Relaxed structures: AgMnO2

In AgMnO2, every Ag atom was replaced by Li or Au. Each began in the structure of AgMnO2, and the atoms and the lattice relaxed within its symmetry.

AgMnO2 (C2/m), spin-polarized, not the ground state, relaxed in MS-PBEl (VASP):
{"group": "C2/m", "cell": {"a": 5.658, "b": 2.91, "c": 6.36, "beta": 102.2}, "sites": [["Ag", "2a", 0, 0, 0], ["Mn", "2d", 0, 0.5, 0.5], ["O", "4i", 0.0967, 0, 0.3358]]}

LiMnO2 (C2/m), spin-polarized, not the ground state, relaxed in r2SCAN (our DFT code):
{"group": "C2/m", "cell": {"a": 5.457, "b": 2.808, "c": 5.376, "beta": 116.3}, "sites": [["Li", "2a", 0, 0, 0], ["Mn", "2d", 0, 0.5, 0.5], ["O", "4i", 0.2256, 0, 0.7323]]}

LiMnO2 (C2/m), spin-polarized, not the ground state, relaxed in PBEsol (our DFT code):
{"group": "C2/m", "cell": {"a": 5.453, "b": 2.792, "c": 5.373, "beta": 116.43}, "sites": [["Li", "2a", 0, 0, 0], ["Mn", "2d", 0, 0.5, 0.5], ["O", "4i", 0.2229, 0, 0.7339]]}

LiMnO2 (C2/m), spin-polarized, not the ground state, relaxed in MS-PBEl (VASP):
{"group": "C2/m", "cell": {"a": 5.536, "b": 2.811, "c": 5.478, "beta": 117.08}, "sites": [["Li", "2a", 0, 0, 0], ["Mn", "2d", 0, 0.5, 0.5], ["O", "4i", 0.2247, 0, 0.7323]]}

LiMnO2 (C2/m), spin-polarized, not the ground state, relaxed in HSE06 (our DFT code):
{"group": "C2/m", "cell": {"a": 5.478, "b": 2.8, "c": 5.408, "beta": 116.89}, "sites": [["Li", "2a", 0, 0, 0], ["Mn", "2d", 0, 0.5, 0.5], ["O", "4i", 0.2274, 0, 0.7297]]}

AuMnO2 (C2/m), spin-polarized, not the ground state, relaxed in r2SCAN (our DFT code):
{"group": "C2/m", "cell": {"a": 5.63, "b": 2.923, "c": 6.285, "beta": 103.11}, "sites": [["Au", "2a", 0, 0, 0], ["Mn", "2d", 0, 0.5, 0.5], ["O", "4i", 0.0977, 0, 0.3358]]}

AuMnO2 (C2/m), spin-polarized, not the ground state, relaxed in PBEsol (our DFT code):
{"group": "C2/m", "cell": {"a": 5.526, "b": 2.897, "c": 6.276, "beta": 102.95}, "sites": [["Au", "2a", 0, 0, 0], ["Mn", "2d", 0, 0.5, 0.5], ["O", "4i", 0.0997, 0, 0.3352]]}

AuMnO2 (C2/m), spin-polarized, not the ground state, relaxed in MS-PBEl (VASP):
{"group": "C2/m", "cell": {"a": 5.698, "b": 2.929, "c": 6.287, "beta": 103.02}, "sites": [["Au", "2a", 0, 0, 0], ["Mn", "2d", 0, 0.5, 0.5], ["O", "4i", 0.0963, 0, 0.3354]]}

AuMnO2 (C2/m), spin-polarized, not the ground state, relaxed in HSE06 (our DFT code):
{"group": "C2/m", "cell": {"a": 5.72, "b": 2.922, "c": 6.253, "beta": 103.36}, "sites": [["Au", "2a", 0, 0, 0], ["Mn", "2d", 0, 0.5, 0.5], ["O", "4i", 0.0941, 0, 0.3367]]}

AuMnO2 (C2/m), held on the lattice of AgMnO2, spin-polarized, relaxed in r2SCAN (our DFT code):
{"group": "C2/m", "cell": {"a": 5.573, "b": 2.896, "c": 6.344, "beta": 101.68}, "sites": [["Au", "2a", 0, 0, 0], ["Mn", "2d", 0, 0.5, 0.5], ["O", "4i", 0.0986, 0, 0.3339]]}

AuMnO2 (C2/m), held on the lattice of AgMnO2, spin-polarized, relaxed in PBEsol (our DFT code):
{"group": "C2/m", "cell": {"a": 5.477, "b": 2.88, "c": 6.327, "beta": 102.15}, "sites": [["Au", "2a", 0, 0, 0], ["Mn", "2d", 0, 0.5, 0.5], ["O", "4i", 0.1001, 0, 0.334]]}

AuMnO2 (C2/m), held on the lattice of AgMnO2, spin-polarized, relaxed in MS-PBEl (VASP):
{"group": "C2/m", "cell": {"a": 5.659, "b": 2.91, "c": 6.36, "beta": 102.2}, "sites": [["Au", "2a", 0, 0, 0], ["Mn", "2d", 0, 0.5, 0.5], ["O", "4i", 0.0952, 0, 0.3337]]}

AuMnO2 (C2/m), held on the lattice of AgMnO2, spin-polarized, relaxed in HSE06 (our DFT code):
{"group": "C2/m", "cell": {"a": 5.674, "b": 2.898, "c": 6.343, "beta": 102.71}, "sites": [["Au", "2a", 0, 0, 0], ["Mn", "2d", 0, 0.5, 0.5], ["O", "4i", 0.0923, 0, 0.3348]]}
